Relaxed structures from a DFT study of interstitial H in amorphous InGaZnO4 (cooled at 270 K/ps)

They can include metastable forms and reference structures, such as a clean host or a free molecule. Learned potentials proposed many of the starting structures, and made any amorphous part.

A periodic cell (Ga24HIn24O96Zn24, charge +1), relaxed in r2SCAN:
169
Lattice="13.0094 0 0 0 13.0094 0 0 0 13.0094" pbc="T T T"
Zn 0.47 6.463 0.027
Ga 3.785 0.69 0.058
O 7.345 2.59 0.087
H 2.816 6.582 0.07
O 6.785 10.162 0.063
O 8.883 7.918 0.191
Ga 8.19 11.4 0.327
O 3.29 2.433 0.5
O 11.871 3.588 0.558
O 3.192 5.852 0.595
Zn 4.356 8.992 0.611
In 5.369 5.746 0.716
O 12.789 10.006 0.72
O 11.7 12.564 0.97
O 8.396 0.029 1.17
O 7.425 5.445 1.18
Zn 10.635 7.399 1.203
O 5.556 7.69 1.44
In 7.414 8.758 1.542
O 4.244 12.82 1.584
In 10.906 10.689 1.694
Ga 10.883 4.179 1.918
O 1.361 12.314 1.861
O 0.872 6.95 1.952
O 8.705 10.422 2.026
In 7.301 3.472 2.109
O 10.084 5.809 2.098
Zn 0.39 8.862 2.136
O 5.007 4.196 2.16
O 3.767 9.451 2.276
O 9.476 3.028 2.439
O 1.108 2.02 2.502
In 3.082 2.934 2.459
O 11.257 8.684 2.513
Zn 2.585 6.164 2.586
In 2.895 11.262 2.553
In 12.765 0.31 2.722
Zn 7.901 0.322 2.987
O 6.66 1.835 3.096
Zn 8.584 6.067 3.193
In 5.138 0.473 3.376
O 12.108 4.444 3.407
Ga 4.864 8.423 3.435
O 2.061 4.46 3.494
O 6.624 8.914 3.498
O 1.295 9.933 3.513
Zn 0.121 6.206 3.596
O 11.426 11.608 3.563
Ga 0.363 3.144 3.712
O 4.139 6.702 3.655
Zn 7.555 10.567 3.789
O 6.61 12.166 3.843
O 7.354 4.824 3.934
Zn 5.413 5.125 3.869
O 11.842 1.772 4.006
Ga 10.039 2.175 3.989
O 3.645 1.851 4.207
O 9.003 7.722 4.232
O 3.748 12.058 4.244
O 9.285 0.556 4.288
Ga 10.797 8.255 4.277
O 0.641 12.846 4.719
O 11.718 6.708 4.781
Zn 2.419 0.418 4.906
O 1.501 7.248 4.893
Ga 2.143 8.962 4.852
Ga 10.149 12.069 4.852
O 4.014 9.117 5.048
In 12.906 10.946 5.132
Zn 10.836 5.05 5.173
O 8.911 10.756 5.184
O 1.02 2.65 5.409
O 9.791 3.351 5.36
O 11.824 9.257 5.39
O 4.582 4.631 5.526
Zn 3.165 6.265 5.461
In 3.044 3.298 5.673
Zn 8.048 4.176 5.705
Zn 12.498 1.003 5.834
Ga 8.237 7.339 5.894
In 4.208 11.128 6.05
O 1.561 10.12 6.189
O 9.153 5.805 6.312
O 6.465 6.99 6.257
Zn 12.782 7.689 6.317
O 11.322 12.374 6.258
O 2.054 4.975 6.631
O 6.153 10.383 6.626
O 3.044 12.789 6.64
Ga 8.005 10.457 6.75
O 11.666 4.568 6.917
O 6.848 3.511 7.033
In 0.474 3.714 7.198
O 4.029 6.827 7.196
In 5.198 8.531 7.167
O 8.396 8.685 7.181
Zn 10.45 2.917 7.284
In 5.671 5.229 7.279
O 12.302 1.982 7.511
O 11.315 7.638 7.583
O 2.682 2.339 7.702
O 3.681 9.986 7.761
O 9.41 1.419 7.859
O 1.135 7.829 7.88
Zn 10.222 12.706 7.856
Ga 1.716 9.585 8.013
In 10.517 5.848 8.099
O 8.741 11.451 8.093
Ga 2.546 0.523 8.178
In 2.389 6.275 8.367
O 12.954 10.324 8.429
In 7.729 2.356 8.527
O 9.384 4.079 8.723
O 4.291 4.659 8.924
Zn 11.826 8.801 8.907
In 7.812 7.923 9.02
Ga 2.956 3.448 9.136
O 1.311 4.469 9.098
O 6.925 5.85 9.097
O 0.981 0.226 9.207
O 6.731 0.628 9.25
O 5.754 8.291 9.329
Zn 12.135 1.471 9.352
O 3.688 12.883 9.439
Zn 3.862 10.883 9.522
Ga 12.905 11.718 9.563
O 11.27 12.709 9.621
O 9.371 6.788 9.676
In 7.728 11.797 9.816
O 11.878 5.789 9.927
O 2.24 9.844 9.867
Ga 8.36 4.9 10.006
Ga 5.266 0.213 10.252
O 7.215 3.364 10.348
In 5.208 6.161 10.304
O 3.198 6.8 10.282
O 5.649 11.326 10.345
O 8.067 9.61 10.39
Ga 0.063 4.564 10.507
O 12.202 2.956 10.565
O 2.694 2.591 10.701
O 11.167 8.605 10.751
Zn 1.614 1 11.004
Ga 2.603 8.422 10.973
Ga 10.743 6.648 11.078
In 6.107 9.363 11.216
O 12.711 11.146 11.308
Zn 9.534 9.245 11.618
O 9.226 5.329 11.659
O 8.174 12.58 11.688
O 5.16 1.253 11.775
Ga 6.116 2.915 11.752
O 4.143 9.05 11.825
In 10.969 12.508 11.845
O 4.995 4.441 11.937
O 6.463 6.905 11.888
O 12.901 0.852 11.988
O 1.066 4.92 12
Zn 12.651 9.145 11.97
O 10.162 1.438 12.089
O 1.274 8.067 12.143
In 2.886 4.008 12.245
O 2.525 12.736 12.159
Ga 11.788 2.351 12.296
Ga 8.466 1.171 12.741
Ga 8.088 6.294 12.686
O 11.622 6.862 12.696
O 9.933 10.814 12.678
In 0.666 11.98 13.006

A periodic cell (Ga24HIn24O96Zn24, charge +1), relaxed in HSE06:
169
Lattice="13.0094 0 0 0 13.0094 0 0 0 13.0094" pbc="T T T"
Zn 0.471 6.47 0.013
O 6.785 10.168 0.041
In 0.668 11.985 0.014
Ga 3.78 0.701 0.072
O 7.348 2.584 0.08
H 2.83 6.571 0.053
O 8.862 7.91 0.196
Ga 8.186 11.413 0.317
O 3.27 2.438 0.517
O 11.847 3.569 0.566
O 3.201 5.85 0.581
Zn 4.38 8.987 0.6
In 5.37 5.736 0.714
O 12.775 10.009 0.719
O 11.716 12.56 0.985
O 8.396 0.033 1.163
O 7.417 5.422 1.171
Zn 10.621 7.384 1.201
O 5.567 7.681 1.419
In 7.403 8.777 1.516
O 4.234 12.834 1.598
In 10.903 10.694 1.69
Ga 10.882 4.174 1.932
O 0.872 6.951 1.947
O 1.356 12.28 1.879
O 8.705 10.425 2.001
In 7.306 3.47 2.106
O 10.083 5.802 2.115
Zn 0.384 8.86 2.132
O 4.998 4.197 2.156
O 3.78 9.468 2.259
O 1.115 2.002 2.523
In 3.075 2.935 2.473
O 9.476 3.031 2.462
O 11.239 8.688 2.505
Zn 2.595 6.168 2.571
In 2.907 11.263 2.564
In 12.777 0.3 2.735
Zn 7.9 0.341 2.982
O 6.644 1.841 3.074
Zn 8.58 6.068 3.207
In 5.137 0.478 3.375
O 12.111 4.427 3.417
Ga 4.862 8.432 3.423
O 2.051 4.463 3.468
O 6.62 8.926 3.46
O 1.3 9.923 3.514
Zn 0.141 6.185 3.598
O 4.156 6.708 3.64
O 11.421 11.602 3.563
Ga 0.368 3.131 3.719
Zn 7.551 10.575 3.779
O 6.607 12.178 3.823
O 7.355 4.812 3.931
Zn 5.41 5.11 3.865
O 11.85 1.76 4.011
Ga 10.05 2.174 4
O 3.646 1.855 4.213
O 3.756 12.06 4.249
O 9.295 0.556 4.277
O 9.008 7.713 4.256
Ga 10.8 8.245 4.265
O 0.639 12.831 4.732
O 11.735 6.713 4.775
Zn 2.423 0.407 4.919
O 1.531 7.237 4.869
Ga 2.145 8.954 4.851
Ga 10.146 12.066 4.851
O 4.011 9.127 5.03
In 12.909 10.928 5.102
Zn 10.85 5.056 5.195
O 8.89 10.776 5.191
O 1.038 2.66 5.414
O 9.803 3.342 5.375
O 11.81 9.262 5.377
O 4.583 4.622 5.532
Zn 3.177 6.256 5.454
In 3.06 3.284 5.695
Zn 8.058 4.175 5.705
Zn 12.486 0.988 5.841
Ga 8.252 7.339 5.921
In 4.219 11.118 6.04
O 1.535 10.097 6.184
O 9.168 5.804 6.318
O 6.483 6.99 6.296
Zn 12.762 7.701 6.323
O 11.302 12.379 6.261
O 2.072 4.956 6.641
O 6.149 10.371 6.619
O 3.058 12.771 6.649
Ga 7.999 10.458 6.757
O 11.678 4.586 6.936
O 6.854 3.524 7.046
In 0.474 3.725 7.185
O 4.04 6.827 7.19
In 5.203 8.526 7.18
O 8.392 8.692 7.2
Zn 10.444 2.928 7.302
In 5.671 5.23 7.284
O 12.306 2 7.508
O 11.311 7.639 7.601
O 2.718 2.33 7.706
O 3.679 9.978 7.735
O 9.406 1.433 7.906
O 1.151 7.813 7.856
Zn 10.206 12.712 7.866
Ga 1.709 9.569 8.005
In 10.521 5.853 8.115
O 8.712 11.465 8.1
Ga 2.559 0.52 8.178
In 2.404 6.273 8.354
In 7.714 2.358 8.53
O 12.959 10.317 8.454
O 9.383 4.099 8.725
O 4.289 4.662 8.922
Zn 11.796 8.818 8.917
In 7.813 7.926 9.032
Ga 2.951 3.455 9.133
O 1.31 4.47 9.085
O 6.917 5.856 9.111
O 0.99 0.226 9.202
O 6.714 0.639 9.251
Zn 12.138 1.472 9.347
O 5.768 8.303 9.325
O 3.685 12.884 9.448
Zn 3.859 10.888 9.49
Ga 12.915 11.723 9.567
O 11.283 12.705 9.626
O 9.37 6.8 9.674
O 2.254 9.829 9.843
In 7.715 11.815 9.817
O 11.87 5.778 9.941
Ga 8.351 4.904 10.004
Ga 5.259 0.218 10.259
O 7.213 3.363 10.346
In 5.206 6.152 10.309
O 3.214 6.81 10.256
O 5.648 11.334 10.324
O 8.055 9.617 10.39
Ga 0.07 4.562 10.503
O 12.213 2.953 10.572
O 2.681 2.605 10.697
O 11.156 8.608 10.766
Zn 1.614 0.999 11.008
Ga 2.615 8.423 10.961
Ga 10.738 6.647 11.082
In 6.096 9.393 11.193
O 12.736 11.161 11.316
O 9.211 5.346 11.649
Zn 9.524 9.262 11.619
O 8.117 12.589 11.688
O 5.147 1.259 11.778
Ga 6.117 2.915 11.752
O 4.15 9.059 11.812
O 4.983 4.425 11.94
O 6.444 6.866 11.891
In 11.007 12.512 11.854
O 12.893 0.85 11.995
O 1.08 4.919 11.989
Zn 12.66 9.153 11.966
O 10.162 1.414 12.086
O 1.28 8.069 12.12
O 2.513 12.751 12.186
Ga 11.777 2.349 12.294
In 2.884 3.995 12.252
Ga 8.462 1.163 12.732
Ga 8.071 6.288 12.687
O 11.616 6.858 12.695
O 9.932 10.847 12.662

A periodic cell (Ga24HIn24O96Zn24, charge -1), relaxed in r2SCAN:
169
Lattice="13.0094 0 0 0 13.0094 0 0 0 13.0094" pbc="T T T"
Zn 0.633 6.646 0
O 6.901 10.246 0.006
Ga 4.051 0.415 0.144
O 7.404 2.661 0.07
In 0.718 12.014 0.061
O 8.909 7.992 0.217
Ga 8.239 11.481 0.347
O 11.858 3.733 0.482
In 5.439 5.82 0.631
O 3.376 6.249 0.566
Zn 3.794 8.245 0.59
O 12.802 10.029 0.773
O 11.71 12.537 1.002
O 8.366 0.115 1.189
O 7.497 5.521 1.203
Zn 10.694 7.397 1.177
O 4.245 1.818 1.342
O 4.494 12.172 1.411
O 5.612 7.739 1.466
In 7.375 8.886 1.535
In 10.889 10.652 1.706
H 4.926 3.341 1.843
Ga 10.91 4.202 1.913
O 1.472 12.385 1.918
In 2.485 2.814 2.001
O 0.879 6.944 1.966
In 7.455 3.495 2.104
O 5.288 4.228 2.098
O 10.111 5.827 2.073
O 8.693 10.518 2.061
Zn 0.401 8.829 2.161
O 3.465 9.115 2.254
O 0.64 2.004 2.383
O 9.545 3.002 2.445
Zn 2.695 6.108 2.405
O 11.253 8.671 2.524
In 2.961 11.095 2.451
In 12.71 0.147 2.795
Zn 7.774 0.36 3.018
In 4.967 0.597 3.059
O 6.649 1.926 3.109
Zn 8.581 6.146 3.127
Ga 4.856 8.386 3.319
O 2.001 4.504 3.42
O 12.025 4.395 3.462
O 6.574 9.026 3.495
O 1.211 9.978 3.532
Zn 0.305 6.075 3.645
O 4.215 6.635 3.648
O 11.377 11.57 3.596
Ga 0.059 2.957 3.816
Zn 7.39 10.717 3.824
O 3.354 1.889 3.942
O 7.439 4.851 3.945
Zn 5.531 5.164 3.929
O 6.407 12.299 3.865
Ga 9.951 2.151 4.048
O 3.664 12.08 4.14
O 11.716 1.629 4.151
O 9.193 0.53 4.305
O 9.027 7.713 4.255
Ga 10.842 8.186 4.274
O 11.822 6.67 4.759
Ga 2.17 9.015 4.798
O 0.599 12.821 4.786
Zn 2.401 0.431 4.875
O 1.545 7.299 4.907
Ga 10.092 12.061 4.869
O 4.037 9.15 4.975
In 2.901 3.522 5.189
Zn 10.891 5.045 5.218
O 8.82 10.788 5.17
In 12.876 10.902 5.162
O 0.964 2.631 5.383
O 9.789 3.351 5.402
Zn 3.222 6.357 5.429
O 11.78 9.228 5.424
O 4.611 4.603 5.503
Zn 8.076 4.223 5.743
Zn 12.454 0.897 5.946
Ga 8.267 7.34 5.923
In 4.272 11.203 5.927
O 1.549 10.121 6.175
O 9.217 5.821 6.333
O 6.494 6.976 6.269
Zn 12.845 7.675 6.303
O 11.255 12.306 6.295
O 2.034 5.001 6.534
O 6.174 10.408 6.591
O 3.068 12.84 6.62
Ga 8.017 10.459 6.775
O 11.734 4.512 6.961
O 6.88 3.55 7.064
In 5.21 8.562 7.142
In 0.584 3.627 7.244
O 4.057 6.841 7.163
O 8.4 8.69 7.211
Zn 10.506 2.909 7.324
In 5.631 5.21 7.293
O 12.327 1.929 7.562
O 11.376 7.612 7.578
O 3.716 10.049 7.658
O 9.427 1.427 7.86
O 2.49 2.385 7.866
O 1.172 7.863 7.872
Zn 10.229 12.711 7.931
Ga 1.748 9.619 7.983
In 10.56 5.835 8.115
O 8.755 11.438 8.129
Ga 2.543 0.567 8.168
In 2.398 6.272 8.312
O 12.968 10.354 8.444
In 7.766 2.388 8.551
O 9.388 4.09 8.756
O 4.262 4.673 8.937
Zn 11.818 8.836 8.871
O 1.317 4.541 9.098
O 6.89 5.874 9.127
In 7.768 7.948 9.06
O 6.785 0.632 9.234
O 1.028 0.225 9.294
Ga 2.929 3.473 9.284
O 5.727 8.361 9.326
Zn 12.254 1.463 9.421
Zn 3.936 10.936 9.401
O 3.728 12.939 9.403
O 9.359 6.811 9.646
Ga 12.962 11.719 9.617
O 11.312 12.72 9.662
O 2.304 9.941 9.798
O 11.844 5.816 9.927
In 7.739 11.783 9.857
Ga 8.357 4.951 10.018
Ga 5.301 0.254 10.217
O 3.212 6.908 10.172
In 5.161 6.158 10.335
O 5.654 11.362 10.349
O 7.225 3.389 10.366
O 8.014 9.626 10.422
Ga 0.081 4.646 10.514
O 12.285 2.993 10.584
O 11.114 8.691 10.705
O 2.705 2.736 10.915
Ga 2.631 8.503 10.914
Zn 1.701 1.097 11.092
Ga 10.752 6.733 11.066
In 6.025 9.4 11.303
O 12.755 11.191 11.368
Zn 9.484 9.284 11.643
O 9.255 5.405 11.664
O 8.276 12.642 11.679
O 5.231 1.23 11.772
Ga 6.107 2.94 11.774
O 1.097 5.151 11.911
O 6.496 6.93 11.879
O 4.102 9.039 11.917
In 11.007 12.54 11.877
O 12.949 0.892 12.046
O 4.991 4.447 11.967
Zn 12.59 9.193 11.99
O 10.226 1.482 12.141
O 1.276 8.266 12.081
O 2.575 12.835 12.247
Ga 11.85 2.402 12.317
In 2.771 4.147 12.607
O 11.702 7.032 12.644
Ga 8.508 1.23 12.74
Ga 8.136 6.373 12.706
O 9.964 10.843 12.693

A periodic cell (Ga24HIn24O96Zn24, charge -1), relaxed in HSE06:
169
Lattice="13.0094 0 0 0 13.0094 0 0 0 13.0094" pbc="T T T"
O 7.408 2.653 0.059
In 0.719 12.015 0.072
Ga 4.047 0.434 0.161
O 8.888 7.99 0.218
Ga 8.235 11.49 0.333
O 11.836 3.698 0.499
In 5.443 5.81 0.627
O 3.396 6.252 0.56
Zn 3.836 8.246 0.583
O 12.782 10.025 0.767
O 11.724 12.531 1.013
O 8.376 0.117 1.177
O 7.495 5.498 1.186
Zn 10.676 7.394 1.175
O 4.234 1.828 1.363
O 4.485 12.198 1.426
O 5.635 7.724 1.459
In 7.361 8.907 1.514
In 10.884 10.659 1.7
H 4.928 3.347 1.844
Ga 10.909 4.201 1.927
O 1.456 12.333 1.93
In 2.484 2.828 1.998
O 0.884 6.946 1.962
O 8.697 10.519 2.032
In 7.46 3.497 2.094
O 5.294 4.23 2.091
O 10.113 5.824 2.085
Zn 0.391 8.833 2.157
O 3.499 9.143 2.233
O 0.67 1.983 2.406
Zn 2.706 6.115 2.395
O 9.542 3.015 2.467
O 11.235 8.679 2.52
In 2.983 11.103 2.466
In 12.72 0.137 2.801
Zn 7.783 0.381 3.005
In 4.97 0.614 3.069
O 6.647 1.939 3.088
Zn 8.587 6.142 3.144
Ga 4.857 8.393 3.314
O 2.03 4.501 3.411
O 12.041 4.384 3.464
O 6.568 9.043 3.463
O 1.22 9.958 3.535
Zn 0.31 6.078 3.639
O 4.228 6.644 3.642
O 11.374 11.568 3.594
Ga 0.062 2.941 3.819
Zn 7.379 10.726 3.823
O 6.413 12.317 3.833
O 7.441 4.847 3.943
Zn 5.529 5.15 3.922
O 3.364 1.883 3.964
O 11.722 1.621 4.143
Ga 9.96 2.153 4.056
O 3.675 12.074 4.156
O 9.205 0.533 4.294
O 9.03 7.707 4.277
Ga 10.84 8.185 4.269
O 11.825 6.675 4.75
Ga 2.168 9.002 4.805
O 0.596 12.808 4.791
Zn 2.407 0.422 4.893
O 1.557 7.286 4.902
Ga 10.09 12.06 4.866
O 4.028 9.152 4.963
In 12.884 10.886 5.132
In 2.906 3.527 5.175
Zn 10.909 5.047 5.239
O 8.802 10.808 5.176
O 0.972 2.642 5.382
O 9.802 3.345 5.413
Zn 3.237 6.356 5.426
O 11.775 9.233 5.412
O 4.612 4.604 5.504
Zn 8.088 4.225 5.744
Zn 12.441 0.883 5.946
Ga 8.279 7.341 5.946
In 4.259 11.186 5.932
O 1.528 10.1 6.178
O 9.23 5.822 6.339
O 6.51 6.978 6.306
Zn 12.836 7.68 6.305
O 11.235 12.312 6.296
O 2.053 4.982 6.542
O 6.162 10.398 6.579
O 3.065 12.82 6.638
Ga 8.003 10.462 6.777
O 11.749 4.524 6.979
O 6.885 3.564 7.074
In 0.59 3.628 7.236
O 4.067 6.84 7.163
In 5.216 8.558 7.162
O 8.397 8.7 7.222
Zn 10.502 2.921 7.341
In 5.628 5.212 7.294
O 12.327 1.94 7.554
O 11.379 7.609 7.59
O 3.712 10.035 7.645
O 9.42 1.443 7.901
O 2.482 2.376 7.883
O 1.189 7.845 7.86
Zn 10.208 12.717 7.935
Ga 1.741 9.602 7.984
In 10.566 5.839 8.125
O 8.721 11.454 8.13
Ga 2.544 0.565 8.176
In 2.412 6.267 8.302
O 12.975 10.342 8.472
In 7.75 2.392 8.553
O 9.386 4.108 8.754
O 4.267 4.662 8.935
Zn 11.796 8.843 8.88
O 1.317 4.548 9.09
O 6.879 5.882 9.14
In 7.769 7.953 9.066
O 6.766 0.644 9.236
O 1.028 0.223 9.298
Ga 2.921 3.477 9.282
O 5.747 8.387 9.315
Zn 12.254 1.459 9.411
Zn 3.93 10.94 9.383
O 3.723 12.939 9.412
O 9.356 6.82 9.637
Ga 12.963 11.721 9.622
O 11.317 12.712 9.667
O 2.321 9.917 9.786
O 11.834 5.805 9.938
In 7.722 11.797 9.856
Ga 8.351 4.96 10.009
Ga 5.293 0.257 10.224
O 3.236 6.902 10.154
In 5.161 6.124 10.346
O 5.651 11.368 10.335
O 7.224 3.392 10.362
O 8.007 9.634 10.418
Ga 0.084 4.644 10.509
O 12.292 2.989 10.586
O 11.102 8.687 10.717
O 2.689 2.75 10.913
Ga 2.644 8.488 10.907
Zn 1.696 1.101 11.103
Ga 10.745 6.729 11.069
In 6.021 9.422 11.281
O 12.773 11.202 11.376
O 9.242 5.426 11.65
Zn 9.475 9.301 11.644
O 8.219 12.648 11.674
O 5.218 1.236 11.773
Ga 6.111 2.939 11.771
O 1.094 5.14 11.911
O 6.481 6.901 11.877
O 4.114 9.034 11.901
In 11.041 12.542 11.885
O 4.989 4.436 11.966
O 1.273 8.254 12.048
Zn 12.597 9.196 11.984
O 12.937 0.889 12.052
O 10.222 1.458 12.127
Ga 11.835 2.398 12.308
O 2.563 12.856 12.279
In 2.763 4.142 12.608
O 11.689 7.025 12.646
Ga 8.504 1.22 12.726
Ga 8.12 6.373 12.703
O 9.964 10.874 12.676
Zn 0.625 6.648 12.996
O 6.901 10.25 12.995
